Relaxed surfaces of KBaCu2Sb2 (P21/c)

Miller indices refer to the conventional cell with roughly a = 11.8 Å, b = 10.0 Å, c = 15.5 Å, beta = 130.8°. A slab's termination, or an adsorbate's site, needn't be the most stable one. Unless it was free, the lattice is the bulk crystal's, which may come from another functional.

A (011) slab (16 Ba, 32 Cu, 16 K and 32 Sb atoms), relaxed in r2SCAN+rVV10 with the first 40 atoms held:
96
Lattice="11.689 0 0 1.6147 15.4079 0 0 0 30.7488" pbc="T T F"
Ba 9.496 0.57 12.349
Ba 4.459 8.281 12.34
Cu 3.735 4.778 12.631
Sb 10.389 12.477 12.614
Sb 6.239 5.196 12.883
Cu 12.894 12.872 12.889
K 5.452 1.667 13.304
K 12.104 9.371 13.304
Cu 11.243 5.841 13.611
Sb 6.209 13.528 13.605
Sb 2.058 6.198 13.934
Cu 8.713 13.895 13.917
Ba 1.283 2.739 14.247
Ba 7.934 10.446 14.244
Cu 7.062 6.994 14.492
Sb 2.027 14.7 14.463
Sb 9.567 7.318 14.847
Cu 4.531 15.004 14.844
K 8.636 3.833 15.21
K 3.599 11.542 15.204
Sb 7.917 0.279 15.539
Cu 2.879 8.004 15.543
Cu 10.425 0.7 15.777
Sb 5.387 8.425 15.782
K 4.667 4.871 16.11
K 11.319 12.57 16.116
Sb 3.737 1.386 16.473
Cu 10.387 9.108 16.476
Cu 6.242 1.71 16.829
Sb 1.202 9.412 16.857
Ba 12.021 5.965 17.073
Ba 6.984 13.666 17.076
Sb 11.246 2.506 17.386
Cu 6.206 10.217 17.403
Cu 2.061 2.863 17.71
Sb 8.709 10.584 17.715
K 7.851 7.037 18.016
K 2.814 14.741 18.017
Sb 7.064 3.508 18.437
Cu 2.025 11.24 18.432
Sb 8.032 7.133 7.95
Sb 5.197 15.197 8.091
K 4.809 11.458 8.268
K 9.732 3.858 8.377
Sb 3.863 8.094 8.906
Cu 8.964 0.84 9.037
Cu 2.048 1.516 9.059
Cu 8.764 9.209 9.15
Sb 11.412 0.516 9.233
Cu 6.319 8.452 9.203
Ba 5.412 4.958 9.338
Ba 12.006 12.552 9.489
Cu 4.483 1.506 9.655
Sb 11.216 9.16 9.811
Cu 2.053 9.566 9.909
Sb 6.963 1.868 10.057
K 1.233 6.072 10.344
K 7.787 13.8 10.331
Cu 0.404 2.522 10.689
Sb 7.041 10.326 10.8
Sb 2.904 3.009 11.038
Cu 9.57 10.683 11.022
Ba 3.826 14.766 11.428
Ba 8.843 7.02 11.454
Cu 7.904 3.681 11.643
Sb 2.851 11.37 11.556
Sb 10.457 3.964 12.004
Cu 5.322 11.755 12.012
Cu 9.589 3.966 18.688
Sb 4.517 11.643 18.683
Ba 8.887 0.426 18.945
Ba 3.8 8.124 18.947
Sb 2.914 4.664 19.35
Cu 9.515 12.392 19.352
Sb 12.042 12.703 19.733
Cu 5.439 5.025 19.782
Ba 4.486 1.522 19.919
Ba 11.134 9.27 19.896
Sb 10.578 5.76 20.238
Cu 5.27 13.509 20.265
Cu 1.351 6.344 20.573
Sb 7.765 13.802 20.552
K 0.448 2.667 20.895
K 7.002 10.328 20.853
Cu 8.654 7.026 21.13
Cu 12.786 14.663 21.303
Sb 6.223 6.83 21.445
Sb 3.612 14.958 21.474
Cu 7.377 0.215 21.733
Ba 8.135 3.868 21.81
Ba 2.913 11.616 21.799
Cu 4.312 8.235 22.131
Sb 1.862 8.341 22.105
Sb 9.626 0.88 22.513
K 3.373 5.291 22.921
K 10.296 12.974 22.922

A (011) slab (16 Ba, 32 Cu, 16 K and 32 Sb atoms), relaxed in r2SCAN+rVV10 with the first 42 atoms held:
96
Lattice="11.689 0 0 1.6147 15.4079 0 0 0 31.0838" pbc="T T F"
Sb 10.424 4.001 12.379
Cu 5.388 11.698 12.359
Ba 9.496 0.57 12.683
Ba 4.459 8.281 12.675
Sb 10.389 12.477 12.949
Cu 3.735 4.778 12.966
Sb 6.239 5.196 13.218
Cu 12.894 12.872 13.224
K 5.452 1.667 13.639
K 12.104 9.371 13.638
Cu 11.243 5.841 13.945
Sb 6.209 13.528 13.94
Sb 2.058 6.198 14.269
Cu 8.713 13.895 14.252
Ba 1.283 2.739 14.582
Ba 7.934 10.446 14.579
Cu 7.062 6.994 14.826
Sb 2.027 14.7 14.798
Sb 9.567 7.318 15.182
Cu 4.531 15.004 15.179
K 8.636 3.833 15.545
K 3.599 11.542 15.539
Sb 7.917 0.279 15.874
Cu 2.879 8.004 15.878
Cu 10.425 0.7 16.112
Sb 5.387 8.425 16.116
K 4.667 4.871 16.445
K 11.319 12.57 16.451
Sb 3.737 1.386 16.808
Cu 10.387 9.108 16.811
Cu 6.242 1.71 17.164
Sb 1.202 9.412 17.192
Ba 12.021 5.965 17.408
Ba 6.984 13.666 17.411
Sb 11.246 2.506 17.721
Cu 6.206 10.217 17.738
Cu 2.061 2.863 18.045
Sb 8.709 10.584 18.05
K 7.851 7.037 18.351
K 2.814 14.741 18.352
Sb 7.064 3.508 18.772
Cu 2.025 11.24 18.767
K 2.126 2.416 7.779
Sb 8.047 7.119 8.272
Sb 5.493 14.911 8.446
Cu 3.051 14.787 8.541
K 4.842 11.408 8.59
K 9.503 3.815 8.826
Sb 3.854 8.063 9.235
Cu 8.775 0.642 9.47
Sb 11.232 0.667 9.488
Cu 6.325 8.424 9.527
Cu 8.785 9.2 9.464
Ba 5.447 5.003 9.778
Ba 12.079 12.589 9.809
Cu 4.466 1.395 10.002
Sb 11.242 9.188 10.126
Cu 2.084 9.574 10.262
Sb 6.915 1.903 10.462
K 1.223 6.104 10.749
K 7.864 13.742 10.702
Cu 0.375 2.526 11.041
Sb 7.071 10.272 11.143
Sb 2.889 2.996 11.31
Cu 9.592 10.683 11.347
Ba 3.84 14.837 11.681
Ba 8.851 7.054 11.794
Sb 2.885 11.384 11.916
Cu 7.895 3.679 12.001
Cu 9.587 3.931 19.045
Sb 4.513 11.643 19.02
Ba 8.897 0.432 19.285
Ba 3.796 8.125 19.301
Sb 2.913 4.684 19.613
Cu 9.518 12.386 19.689
Cu 5.425 5.031 20.055
Sb 12.044 12.689 20.086
Ba 11.116 9.237 20.23
Ba 4.468 1.554 20.293
Sb 10.579 5.711 20.596
Cu 5.28 13.492 20.601
Cu 1.366 6.286 20.936
Sb 7.768 13.806 20.881
K 7 10.321 21.198
K 0.554 2.748 21.446
Cu 8.673 7.025 21.453
Sb 6.236 6.857 21.637
Cu 12.774 14.655 21.641
Sb 3.588 14.895 21.789
Cu 7.378 0.213 22.06
Ba 2.923 11.547 22.148
Ba 8.069 3.872 22.205
Sb 1.83 8.313 22.382
Cu 4.212 7.86 22.591
Sb 9.624 0.885 22.831
K 10.289 12.98 23.287

A (11-1) slab (16 Ba, 32 Cu, 16 K and 32 Sb atoms), relaxed in r2SCAN+rVV10:
96
Lattice="11.6926 0 0 -1.6142 15.4052 0 0 0 31.9915" pbc="T T F"
K 1.335 11.978 7.779
Cu 0.63 14.967 8.49
Sb 3.077 14.97 8.509
K 3.778 3.011 8.687
Sb 2.904 6.539 9.176
Cu 8.002 13.45 9.398
Sb -1.269 13.734 9.457
K 11.331 1.872 9.65
K 4.68 9.526 9.688
Cu 5.131 5.741 9.808
Cu 3.667 13.076 10.076
Sb 10.542 5.245 10.294
Cu 1.358 4.996 10.458
Ba 7.147 0.678 10.641
Sb 6.088 12.573 10.639
Ba 0.422 8.389 10.71
Cu -0.443 11.859 10.961
Sb 6.37 4.079 11.16
Sb 2.079 11.45 11.31
Cu 8.862 3.78 11.42
Ba 7.927 7.222 11.679
Ba 1.26 14.981 11.664
Sb 2.073 3.045 12.005
Cu 7.094 10.713 12.028
Sb 9.611 10.332 12.231
Cu 4.598 2.655 12.289
Ba 3.768 6.116 12.717
Ba 8.818 13.793 12.658
Sb 9.626 1.877 12.921
Cu 2.915 9.604 12.879
Cu 0.43 1.56 13.257
Sb 5.426 9.234 13.251
Ba -0.421 4.978 13.722
Ba 4.523 12.662 13.708
Sb 5.412 0.794 13.824
Cu 10.429 8.515 13.837
Cu 7.909 0.423 14.159
Sb 1.245 8.17 14.178
K 0.394 11.607 14.604
K 7.077 3.886 14.66
Sb -0.385 15.15 14.838
Cu 6.256 7.427 14.863
Sb 8.77 7.081 15.131
Cu 2.13 14.776 15.16
K 2.949 2.88 15.529
K 7.992 10.575 15.512
Cu 2.058 6.4 15.842
Sb 7.128 14.061 15.795
Cu 9.634 13.715 16.15
Sb 4.565 6.054 16.197
K 10.358 1.83 16.462
K 3.701 9.54 16.479
Cu 9.563 5.339 16.831
Sb 2.923 13.034 16.861
Cu 5.436 12.688 17.128
Sb 0.385 4.965 17.154
K 6.23 0.824 17.332
K -0.394 8.509 17.388
Cu 5.397 4.287 17.832
Sb -1.245 11.945 17.814
Sb 7.895 3.916 18.167
Cu 1.263 11.6 18.154
Ba 7.17 7.453 18.283
Ba 0.421 15.138 18.27
Cu 1.184 3.15 18.734
Sb 6.266 10.881 18.74
Sb 3.68 2.833 19.07
Cu 8.778 10.511 19.112
Ba 2.875 6.322 19.333
Ba 7.924 13.999 19.275
Cu 8.708 2.055 19.703
Sb 2.082 9.784 19.761
Sb 11.234 1.665 19.986
Cu 4.599 9.402 19.963
Ba 10.432 5.134 20.328
Ba 3.765 12.893 20.313
Cu 4.444 0.93 20.571
Sb 9.614 8.665 20.681
Sb 6.937 0.631 20.832
Cu 0.443 8.256 21.031
Ba -0.422 11.726 21.282
Ba 6.16 4.032 21.351
Sb 5.604 7.542 21.353
Cu -1.358 15.119 21.533
Sb 1.15 14.87 21.697
Cu 8.025 7.04 21.916
Cu 6.561 14.374 22.183
K 1.976 2.838 22.342
K 7.013 10.59 22.303
Sb 1.269 6.381 22.535
Cu 3.691 6.665 22.594
Sb 8.789 13.576 22.816
K 9.529 1.699 23.304
Sb 8.616 5.146 23.483
Cu 11.063 5.148 23.502
K 10.358 8.137 24.212

A (11-2) slab (16 Ba, 32 Cu, 16 K and 32 Sb atoms), relaxed in r2SCAN+rVV10:
96
Lattice="15.4895 0 0 -5.4501 14.5019 0 0 0 26.1167" pbc="T T F"
Sb -1.926 5.358 8.045
Sb 0.679 8.93 8.049
Sb 10.934 1.817 8.086
Cu 7.224 7.098 8.129
Sb 3.04 12.655 8.074
Cu 9.573 10.816 8.208
Cu 1.94 0.012 8.269
Cu 4.582 3.564 8.281
K -3.001 8.866 8.311
K -0.612 12.396 8.266
Ba 7.418 1.51 8.386
K 5.843 10.549 8.42
Ba 0.958 3.514 8.526
Ba 10.053 5.224 8.499
K 3.583 7.045 8.494
Ba 8.281 14.284 8.475
Sb 6.513 4.901 8.809
Sb 3.816 1.379 8.938
Cu 12.908 3.114 8.948
Sb 8.9 8.62 8.935
Cu -0.097 6.768 8.987
Cu 2.382 10.448 9.031
Sb -4.234 12.338 9.02
Cu 4.887 14.058 9.015
Cu 5.126 0.474 10.937
Cu 7.658 4.091 10.936
Sb 14.225 2.236 10.955
Sb 1.186 5.913 11.024
Cu 10.118 7.756 10.996
Cu -2.882 11.397 10.979
Sb 6.183 13.123 11.016
Sb 3.621 9.539 11.07
K 6.538 7.464 11.478
Ba 0.021 9.313 11.468
Ba 2.63 12.968 11.549
K 10.657 2.076 11.627
K 4.138 3.915 11.573
K 13.073 5.652 11.556
Ba 9.061 11.08 11.567
Ba 1.651 0.269 11.657
Sb 7.051 1.821 11.97
Sb 9.519 5.487 12.04
Sb 12.031 9.122 12.021
Sb -0.912 12.706 11.978
Cu 8.12 14.488 12.002
Cu 0.574 3.636 12.053
Cu 3.037 7.29 12.109
Cu 5.564 10.876 12.063
Cu 0.334 11.828 14.008
Cu 8.247 0.981 14.064
Sb 1.77 2.796 14.146
Cu 10.74 4.631 14.115
Sb 4.283 6.413 14.139
Cu -2.193 8.242 14.054
Sb 6.83 9.997 14.095
Sb 9.342 13.632 14.077
K 4.683 0.701 14.543
K 13.653 2.54 14.49
Ba 7.17 4.348 14.46
Ba 9.799 8.038 14.55
Ba 0.741 6.15 14.568
Ba 3.35 9.806 14.648
K -3.167 11.654 14.639
K 5.787 13.466 14.561
Sb -0.25 9.58 15.047
Sb 12.678 5.995 15.101
Cu 6.253 7.721 15.138
Cu 8.742 11.363 15.121
Sb 2.185 13.206 15.093
Cu 1.163 0.525 15.18
Sb 10.085 2.381 15.162
Cu 3.695 4.143 15.18
Cu -1.516 5.061 17.102
Sb 7.605 6.78 17.096
Cu 0.989 8.67 17.085
Cu 3.468 12.35 17.13
Cu 11.402 1.502 17.168
Sb 5.005 3.238 17.179
Sb 9.96 10.499 17.181
Sb -3.142 14.217 17.308
Ba 7.863 1.103 17.591
Ba 10.58 4.835 17.642
K -0.212 12.074 17.622
Ba 8.807 13.894 17.617
Ba 1.403 3.107 17.73
K -2.472 8.57 17.697
Cu 4.239 1.052 17.836
Cu 6.881 4.604 17.848
K 6.371 10.253 17.806
K 3.983 6.722 17.851
Cu 9.288 8.302 17.909
Sb 13.376 2.8 18.031
Sb 0.331 6.464 18.043
Cu -3.853 12.02 17.988
Sb 2.691 10.188 18.068
Sb 5.297 13.76 18.072

A (110) slab (16 Ba, 32 Cu, 16 K and 32 Sb atoms), relaxed in r2SCAN+rVV10:
96
Lattice="15.3493 0 0 7.6719 13.4561 0 0 0 27.5834" pbc="T T F"
K 5.902 2.224 7.811
K 5.797 9.08 7.763
Sb 14.678 12.243 7.811
Ba 13.416 2.378 7.946
Sb 4.459 5.726 7.938
Sb 12.072 5.699 7.855
Ba 13.198 8.998 8.002
Sb 22.405 12.616 8.013
Cu 6.835 5.235 8.288
Cu 12.293 12.078 8.354
Cu 20.028 12.082 8.361
Cu 14.43 5.439 8.507
Cu 3.319 4.155 9.546
Cu 15.862 10.784 9.474
Ba 2.029 0.736 9.582
K 9.499 0.663 9.589
Sb 16.128 3.993 9.606
Cu 11.01 4.186 9.586
Ba 17.235 7.398 9.583
K 9.509 7.461 9.559
Sb 18.392 10.717 9.623
Cu 8.143 10.984 9.621
Sb 8.475 4.058 9.72
Sb 10.688 10.775 9.734
Cu 14.728 2.575 11.195
Sb 14.661 9.305 11.222
Cu 19.791 9.354 11.24
Sb 4.522 2.65 11.26
Sb 12.159 2.587 11.256
Cu 7.075 2.697 11.337
Ba 5.771 6.036 11.259
Sb 7.004 9.377 11.289
Cu 12.097 9.361 11.301
K 13.553 12.757 11.276
K 13.402 5.959 11.427
Ba 20.984 12.693 11.368
Sb 15.981 1.129 12.894
Cu 3.193 1.168 12.867
Cu 8.312 7.925 12.93
Cu 15.979 7.924 12.925
Sb 18.535 7.875 12.904
K 17.244 11.315 12.929
Sb 8.325 1.24 13.02
Cu 10.872 1.23 12.985
K 17.191 4.522 12.993
Ba 9.704 4.584 12.969
Sb 10.868 7.938 13.025
Ba 9.542 11.253 13.044
Ba 13.479 9.88 14.539
Ba 5.646 3.092 14.615
K 13.507 3.154 14.591
Cu 4.477 6.446 14.598
Sb 7.025 6.436 14.564
Sb 12.153 13.195 14.558
Cu 12.157 6.508 14.717
Sb 14.718 6.547 14.689
K 5.777 9.818 14.655
Cu 14.709 13.207 14.653
Cu 22.391 13.208 14.659
Sb 19.835 13.257 14.679
K 1.948 1.717 16.156
Cu 8.274 4.979 16.247
Ba 17.386 8.44 16.215
Ba 9.578 1.64 16.324
Sb 10.827 5.027 16.324
Sb 3.19 5.09 16.328
K 9.469 8.375 16.307
Cu 10.924 11.771 16.282
Sb 16.017 11.755 16.295
Cu 18.579 11.778 16.343
Cu 15.97 5.101 16.388
Sb 8.361 11.827 16.361
Sb 12.333 10.357 17.85
Sb 6.874 3.619 17.864
K 5.84 0.215 18.025
Ba 13.463 0.278 18
Cu 4.339 3.491 17.997
Cu 12.03 3.521 18.038
Sb 14.571 3.683 17.978
Ba 13.32 6.94 18.001
K 5.85 7.013 17.995
Cu 14.879 10.149 17.962
Sb 19.979 10.416 17.961
Cu 7.159 10.348 18.109
Cu 16.268 2.237 19.077
Cu 10.728 9.054 19.23
Cu 18.342 9.05 19.223
Cu 8.514 2.442 19.295
Sb 10.891 1.95 19.645
Ba 17.282 5.298 19.637
Sb 15.966 8.516 19.57
Ba 9.824 12.134 19.581
Sb 3.277 1.977 19.729
K 9.447 5.452 19.773
Sb 8.343 8.89 19.772
K 17.224 12.052 19.82
